Relaxed crystal structures

HfTi2O (Cmmm), relaxed in r2SCAN+rVV10:
{"group": "Cmmm", "cell": {"a": 4.612, "b": 8.314, "c": 2.998}, "sites": [["Hf", "2a", 0, 0, 0], ["Ti", "4j", 0, 0.3272, 0.5], ["O", "2b", 0.5, 0, 0]]}
